Relaxed point defects in RbBeBr3 (C2/m)

Each is one defect in a periodic cell, named by the atoms that it adds and removes. Nearby atoms may have rearranged, and its site needn't be the most stable one. Unless it was free, the lattice is the bulk crystal's, which may come from another functional.

Br in place of one Be atom (Be9Br31Rb10, charge +2, atomic moments summing to 0.7 μB), loosely relaxed in r2SCAN+rVV10:
50
Lattice="-0.4076 9.3398 5.521 11.3995 0 0.38 -4.8847 4.6699 -11.2319" pbc="T T T"
Br -0.461 4.619 -9.856
Br -3.193 6.572 -9.543
Rb 4.208 4.388 -9.296
Rb -3.254 4.374 -6.882
Br -0.924 7.216 -6.943
Rb 2.448 9.317 -6.909
Br -4.099 9.39 -6.91
Br -0.836 11.31 -6.868
Br 4.874 6.727 -6.774
Br 1.667 4.673 -6.613
Be 0.306 6.106 -5.572
Be 0.424 3.187 -5.491
Be 0.332 12.477 -5.517
Be 6.057 7.894 -5.421
Be 6.03 10.825 -5.372
Br -0.864 4.636 -4.368
Br -4.222 12.054 -4.417
Br 1.415 7.43 -4.297
Br 4.797 9.336 -4.232
Rb -1.811 9.38 -4.219
Br 1.468 11.246 -4.183
Br 1.604 2.018 -4.138
Br 7.242 6.689 -4.107
Rb 3.886 4.851 -3.9
Br 7.522 2.418 -3.713
Br -1.199 7.368 -1.481
Br 1.327 4.96 -1.389
Rb 2.259 9.375 -1.38
Rb 7.597 4.792 -1.252
Br -1.112 11.334 -1.343
Br 9.783 1.992 -1.055
Br 4.462 2.609 -1.133
Br 4.649 6.732 -1.113
Br 7.041 9.397 -0.894
Br 4.634 12.062 -0.778
Be 0.09 6.242 -0.214
Be 5.665 1.431 0.227
Be 5.835 7.907 0.211
Be 5.812 10.734 0.419
Br -0.323 2.728 0.59
Br 1.194 7.323 1.253
Br 9.88 4.976 1.43
Br 4.528 9.236 1.428
Br 6.895 2.628 1.503
Rb 3.739 4.793 1.527
Br 7.064 6.745 1.574
Rb 9.544 9.259 1.67
Rb 1.79 9.253 4.088
Br 9.703 7.332 4.54
Br 6.475 9.266 4.624

Rb in place of one Br atom (Be10Br29Rb11, charge +2), relaxed in r2SCAN+rVV10:
50
Lattice="-0.4076 9.3398 5.521 11.3995 0 0.38 -4.8847 4.6699 -11.2319" pbc="T T T"
Br -3.662 6.646 -9.841
Rb 4.644 4.657 -9.372
Rb -0.71 4.72 -9.306
Rb 2.815 9.162 -7.008
Br -0.905 7.232 -6.944
Br -4.021 9.376 -6.782
Br 1.655 4.724 -6.699
Br -0.982 11.673 -6.74
Br 4.986 6.649 -6.493
Rb 7.826 4.62 -6.364
Be 0.851 12.284 -6.075
Be 0.345 3.258 -5.571
Be 0.351 6.172 -5.548
Be 6.142 10.837 -5.274
Be 6.147 7.934 -5.203
Br 1.522 1.964 -4.361
Br -0.842 4.709 -4.372
Br 1.526 7.455 -4.317
Br 1.617 11.575 -4.308
Br -4.053 12.053 -4.314
Rb -1.654 9.307 -4.121
Br 4.867 9.414 -4.112
Rb 3.854 4.657 -3.819
Br 7.354 6.826 -3.843
Br 7.145 2.618 -3.689
Rb 2.213 9.219 -1.424
Br -1.343 11.561 -1.442
Br -1.057 7.358 -1.303
Br 4.281 2.255 -1.053
Br 1.314 4.62 -1.113
Rb 7.976 4.916 -1.148
Br 4.62 6.6 -1.075
Br 4.483 11.968 -0.973
Br 10.208 2.043 -0.924
Br 6.958 9.352 -0.738
Be 6.157 1.668 -0.486
Be 0.039 3.187 0.028
Be 0.071 6.112 0.026
Be 5.693 7.838 0.311
Be 5.625 10.758 0.389
Br 6.921 2.427 1.281
Br 1.264 7.253 1.365
Br 4.349 9.251 1.403
Br 10.196 4.648 1.548
Rb 3.603 4.733 1.629
Br 6.851 6.633 1.689
Rb 9.419 9.38 1.708
Rb 1.274 9.354 3.987
Br 6.736 9.276 4.259
Br 9.815 7.322 4.61

Rb in place of one Br atom (Be10Br29Rb11, charge +1, atomic moments summing to 0.5 μB), loosely relaxed in r2SCAN+rVV10:
50
Lattice="-0.4076 9.3398 5.521 11.3995 0 0.38 -4.8847 4.6699 -11.2319" pbc="T T T"
Br -3.64 6.663 -9.803
Rb 4.581 4.678 -9.431
Rb -0.824 4.723 -9.138
Br -0.915 7.276 -6.857
Rb 2.675 9.387 -6.916
Br -0.877 11.686 -6.808
Br -3.992 9.361 -6.745
Br 1.646 4.701 -6.615
Rb 7.766 4.709 -6.396
Br 4.908 6.715 -6.448
Be 0.695 12.807 -5.902
Be 0.324 3.237 -5.53
Be 0.347 6.162 -5.503
Be 6.185 10.844 -5.255
Be 6.134 7.942 -5.164
Br 1.517 1.94 -4.335
Br -0.866 4.694 -4.344
Br 1.561 7.426 -4.288
Br 1.561 11.701 -4.274
Br -4.023 12.057 -4.285
Rb -1.581 9.389 -4.162
Br 4.861 9.451 -4.112
Br 7.192 2.638 -3.89
Rb 3.889 4.543 -3.816
Br 7.367 6.836 -3.814
Rb 2.175 9.287 -1.454
Br -1.135 7.266 -1.351
Br -1.387 11.51 -1.358
Br 4.543 6.65 -1.163
Br 1.361 4.612 -1.08
Rb 7.86 4.627 -1.139
Br 4.449 11.966 -1.067
Br 4.4 2.266 -1.049
Br 10.296 2.02 -0.923
Br 6.973 9.354 -0.854
Be 6.007 1.15 -0.2
Be 0.073 3.183 0.043
Be 0.049 6.095 -0.006
Be 5.705 7.845 0.194
Be 5.647 10.763 0.264
Br 1.244 7.279 1.303
Br 4.379 9.263 1.302
Br 6.873 2.279 1.418
Br 10.19 4.634 1.534
Br 6.882 6.597 1.498
Rb 3.687 4.744 1.594
Rb 9.416 9.313 1.656
Rb 1.442 9.341 4.032
Br 6.953 9.297 4.103
Br 9.909 7.342 4.614

Be in place of one Br atom (Be11Br29Rb10, charge +1), loosely relaxed in r2SCAN+rVV10:
50
Lattice="-0.4076 9.3398 5.521 11.3995 0 0.38 -4.8847 4.6699 -11.2319" pbc="T T T"
Br -0.468 4.643 -9.901
Rb 4.216 4.467 -9.46
Be 6.441 8.128 -8.477
Rb -3.065 4.54 -7.239
Br 5.086 6.895 -7.08
Br -3.966 9.323 -7.074
Rb 2.316 9.374 -6.953
Br -0.761 7.285 -6.891
Br -0.801 11.299 -6.839
Br 1.735 4.651 -6.671
Be 0.452 6.112 -5.557
Be 0.461 3.191 -5.527
Be 0.377 12.503 -5.518
Be 6.182 7.887 -5.43
Be 6.035 10.828 -5.418
Br -4.029 11.891 -4.551
Br -0.817 4.659 -4.418
Br 4.883 9.261 -4.354
Br 1.633 2.027 -4.174
Br 7.311 6.594 -4.235
Br 1.683 7.273 -4.242
Br 1.541 11.276 -4.195
Rb -1.597 9.237 -4.105
Br 7.374 2.622 -3.995
Rb 4.036 4.59 -3.926
Rb 2.068 9.315 -1.355
Br 4.503 6.751 -1.274
Br -1.147 7.261 -1.288
Br -1.13 11.313 -1.317
Rb 7.919 4.606 -1.198
Br 4.622 12.04 -1.154
Br 4.482 2.628 -1.092
Br 7.023 9.352 -0.99
Br -0.666 1.663 -0.858
Br 1.223 4.578 -0.938
Be -0.007 6.1 0.112
Be 5.691 7.904 0.083
Be 5.702 1.426 0.195
Be 5.777 10.803 0.169
Be 0.438 2.972 0.411
Br 4.45 9.365 1.242
Br 6.827 6.695 1.425
Br 1.246 7.303 1.364
Br 6.956 2.583 1.486
Rb 3.725 4.741 1.497
Br 9.906 4.938 1.741
Rb 9.349 9.346 1.794
Rb 1.893 9.273 4.046
Br 9.669 7.289 4.577
Br 6.52 9.291 4.566

Be in place of one Br atom (Be11Br29Rb10, charge +3), relaxed in r2SCAN+rVV10:
50
Lattice="-0.4076 9.3398 5.521 11.3995 0 0.38 -4.8847 4.6699 -11.2319" pbc="T T T"
Br -3.716 6.749 -9.928
Rb 4.722 4.91 -9.47
Be 0.376 4.022 -7.87
Br -0.704 5.91 -7.926
Rb 3.013 9.312 -7.257
Br -4.179 9.366 -6.835
Br -0.907 11.448 -6.662
Rb 7.666 4.596 -6.635
Br 4.816 6.605 -6.496
Br 4.798 12.057 -6.508
Br 1.892 4.603 -6.314
Be 0.548 12.634 -5.944
Be 0.17 6.062 -5.824
Be 6.029 7.892 -5.266
Be 0.345 3.213 -5.192
Be 6.022 10.823 -5.235
Br 0.778 7.919 -5.149
Br -0.87 4.799 -4.36
Br -4.153 12.019 -4.31
Br 4.755 9.34 -4.123
Br 7.308 6.722 -4.015
Rb -2.074 9.376 -3.989
Br 7.267 2.596 -3.886
Br 1.233 12.44 -3.912
Rb 4.249 4.462 -3.724
Rb 2.253 9.094 -1.501
Br -1.203 11.747 -1.453
Br -0.913 7.49 -1.388
Br 1.371 4.702 -1.215
Rb 8.016 4.992 -1.224
Br 10.222 2.131 -1.072
Br 4.664 6.595 -1.131
Br 4.451 11.919 -1.105
Br 4.23 2.321 -0.994
Br 7.013 9.354 -0.869
Be 6.067 1.762 -0.335
Be 0.054 3.264 -0.104
Be 0.163 6.185 -0.041
Be 5.724 7.866 0.227
Be 5.669 10.759 0.25
Br 7.014 2.627 1.261
Br 4.39 9.287 1.306
Br 1.047 11.126 1.292
Br 10.212 4.758 1.401
Br 1.322 7.251 1.385
Rb 3.655 4.677 1.608
Br 6.884 6.717 1.615
Rb 9.372 9.201 1.778
Rb 1.374 9.25 4.152
Br 6.574 9.384 4.247

Be in place of one Br atom (Be11Br29Rb10, charge -1), relaxed in r2SCAN+rVV10:
50
Lattice="-0.4076 9.3398 5.521 11.3995 0 0.38 -4.8847 4.6699 -11.2319" pbc="T T T"
Be -0.22 4.668 -9.98
Rb 4.285 4.684 -9.54
Rb -3.045 4.678 -7.22
Rb 2.448 9.334 -6.858
Br -4.041 9.37 -6.877
Br -0.639 11.098 -6.941
Br 1.573 4.645 -6.762
Br 4.947 6.698 -6.725
Br -0.83 7.348 -6.688
Be 0.442 3.187 -5.483
Be 0.408 6.097 -5.494
Be 6.134 7.877 -5.38
Be 6.036 10.806 -5.389
Be 0.125 12.242 -5.225
Br -4.188 12.066 -4.506
Br -0.837 4.63 -4.358
Br 1.72 2.093 -4.156
Br 1.711 7.175 -4.19
Br 4.868 9.294 -4.224
Br 7.353 2.696 -4.14
Rb 4.117 4.705 -4.054
Br 7.344 6.688 -4.068
Rb -1.761 9.502 -4.1
Br 1.629 11.098 -4.12
Br -1.167 7.33 -1.333
Rb 2.049 9.286 -1.316
Br 4.679 2.938 -1.218
Rb 7.778 4.687 -1.231
Br -1.181 11.256 -1.174
Br 4.48 11.974 -1.216
Br 1.269 4.687 -1.132
Br 4.465 6.764 -1.143
Br 10.107 2.081 -1.008
Br 6.981 9.367 -1.015
Be -0.042 3.214 -0.068
Be 0.02 6.143 0.011
Be 5.723 7.909 0.145
Be 5.725 10.839 0.103
Be 5.423 1.764 0.489
Br 1.138 1.962 1.197
Br 4.502 9.392 1.299
Br 6.946 6.749 1.442
Br 1.188 7.324 1.38
Br 10.15 4.685 1.49
Br 6.958 2.877 1.564
Rb 3.556 4.526 1.566
Rb 9.274 9.304 1.833
Rb 2.296 9.349 4.187
Br 9.637 7.246 4.549
Br 6.255 9.324 4.898

Be in place of one Br atom (Be11Br29Rb10, charge -3), relaxed in r2SCAN+rVV10:
50
Lattice="-0.4076 9.3398 5.521 11.3995 0 0.38 -4.8847 4.6699 -11.2319" pbc="T T T"
Br -3.933 6.693 -9.925
Rb 4.271 4.658 -9.826
Be -0.706 4.66 -9.581
Rb -3.024 4.806 -7.23
Br -0.583 11.384 -7.074
Rb 2.266 9.333 -6.865
Br -4.013 9.299 -6.817
Br 1.518 4.726 -6.676
Br 4.959 6.657 -6.712
Br -0.755 7.564 -6.316
Be 5.939 10.723 -5.43
Be 0.521 3.233 -5.347
Be 0.458 6.145 -5.302
Be 6.116 7.816 -5.338
Be 0.014 12.728 -5.156
Br 7.341 2.716 -4.309
Br -0.798 4.651 -4.228
Br 4.797 9.225 -4.234
Br 1.648 11.37 -4.186
Br 6.93 12.101 -4.159
Br 1.879 2.204 -4.054
Rb -1.739 10.116 -4.078
Rb 4.269 4.625 -4
Br 7.296 6.663 -3.971
Br 1.875 7.102 -4.019
Br -1.009 2.133 -1.556
Br -1.142 7.329 -1.478
Rb 2.007 9.404 -1.386
Rb 7.722 4.274 -1.253
Br 4.425 11.924 -1.286
Br 4.7 2.737 -1.232
Br 4.379 6.753 -1.205
Br 6.955 9.324 -1.098
Br 1.38 4.762 -1
Br -1.041 11.191 -0.962
Be -0.026 3.287 -0.075
Be -0.009 6.217 -0.031
Be 5.693 10.795 0.022
Be 5.674 7.843 0.077
Be 5.413 1.217 0.588
Br 4.519 9.347 1.239
Br 6.895 6.573 1.258
Br 10.075 4.754 1.396
Br 1.054 7.457 1.358
Br 7.007 2.583 1.619
Rb 3.719 4.094 1.691
Rb 9.181 9.159 1.8
Br 6.949 9.555 4.138
Br 9.615 7.012 4.369
Rb 2.226 9.408 4.429

Be in place of one Br atom (Be11Br29Rb10, charge +2, atomic moments summing to 0.5 μB), relaxed in r2SCAN+rVV10:
50
Lattice="-0.4076 9.3398 5.521 11.3995 0 0.38 -4.8847 4.6699 -11.2319" pbc="T T T"
Br -0.438 4.657 -9.87
Rb 4.088 4.355 -9.403
Be 6.331 8.241 -8.315
Rb -3.018 4.414 -7.192
Br 5.146 6.83 -7.134
Br -3.94 9.311 -7.149
Br -0.763 7.255 -6.876
Rb 2.243 9.33 -6.945
Br -0.838 11.323 -6.859
Br 1.733 4.637 -6.649
Be 0.47 3.173 -5.49
Be 0.447 6.091 -5.525
Be 0.354 12.501 -5.525
Be 6.216 7.869 -5.425
Be 5.94 10.878 -5.392
Br -4.08 11.898 -4.586
Br -0.815 4.635 -4.382
Br 4.898 9.223 -4.381
Br 7.342 6.584 -4.264
Br 1.668 7.255 -4.199
Br 1.482 11.23 -4.206
Br 1.623 2.024 -4.106
Rb -1.584 9.25 -4.106
Br 7.375 2.593 -3.98
Rb 4.025 4.568 -3.934
Rb 2.125 9.374 -1.356
Rb 7.699 4.679 -1.287
Br 4.565 6.738 -1.278
Br -1.154 7.236 -1.319
Br -1.074 11.283 -1.306
Br 4.53 2.651 -1.095
Br 4.634 12.032 -1.144
Br 7.035 9.356 -1.022
Br 1.314 4.584 -0.912
Br 10.707 1.633 -0.289
Be 0.132 6.23 -0.013
Be 5.752 7.903 0.085
Be 5.728 1.428 0.199
Be 5.786 10.784 0.173
Be 0.088 3.292 0.276
Br 4.489 9.331 1.251
Br 6.927 6.712 1.436
Br 1.245 7.314 1.385
Br 6.991 2.591 1.484
Rb 3.902 4.784 1.526
Br 9.969 4.807 1.592
Rb 9.354 9.396 1.805
Rb 1.908 9.34 4.063
Br 9.633 7.216 4.473
Br 6.51 9.28 4.562

Be in place of one Br atom (Be11Br29Rb10, charge -2, atomic moments summing to 0.4 μB), relaxed in r2SCAN+rVV10:
50
Lattice="-0.4076 9.3398 5.521 11.3995 0 0.38 -4.8847 4.6699 -11.2319" pbc="T T T"
Br -3.825 6.661 -9.96
Be -0.54 4.65 -9.762
Rb 4.323 4.653 -9.619
Rb -2.953 4.74 -7.219
Br -0.6 11.267 -7.092
Rb 2.332 9.276 -6.858
Br -4.025 9.358 -6.84
Br 1.501 4.687 -6.713
Br 4.955 6.689 -6.737
Br -0.788 7.508 -6.415
Be 0.483 3.214 -5.369
Be 0.435 6.13 -5.355
Be 6.129 7.851 -5.369
Be 5.959 10.766 -5.424
Be 0.137 12.58 -5.33
Br -4.388 12.128 -4.55
Br 7.34 2.696 -4.229
Br -0.817 4.648 -4.25
Br 4.835 9.258 -4.227
Br 1.65 11.28 -4.183
Br 1.846 2.197 -4.077
Br 1.825 7.115 -4.073
Rb -1.732 9.979 -4.102
Rb 4.244 4.67 -4.047
Br 7.321 6.674 -4.033
Br -1.185 7.317 -1.405
Rb 1.99 9.365 -1.355
Br 4.753 2.82 -1.268
Rb 7.789 4.515 -1.251
Br 4.439 11.932 -1.252
Br 4.393 6.754 -1.186
Br 10.254 2.081 -1.072
Br 6.956 9.324 -1.068
Br 1.317 4.729 -1.042
Br -1.108 11.186 -0.984
Be -0.026 3.251 -0.048
Be -0.014 6.196 0.009
Be 5.703 10.801 0.049
Be 5.679 7.852 0.095
Be 5.497 1.394 0.439
Br 6.898 6.616 1.325
Br 4.514 9.357 1.265
Br 1.072 7.438 1.382
Br 10.105 4.709 1.454
Br 7.033 2.668 1.566
Rb 3.722 4.24 1.623
Rb 9.066 9.222 1.898
Rb 2.242 9.402 4.278
Br 9.577 7.103 4.439
Br 6.591 9.377 4.536
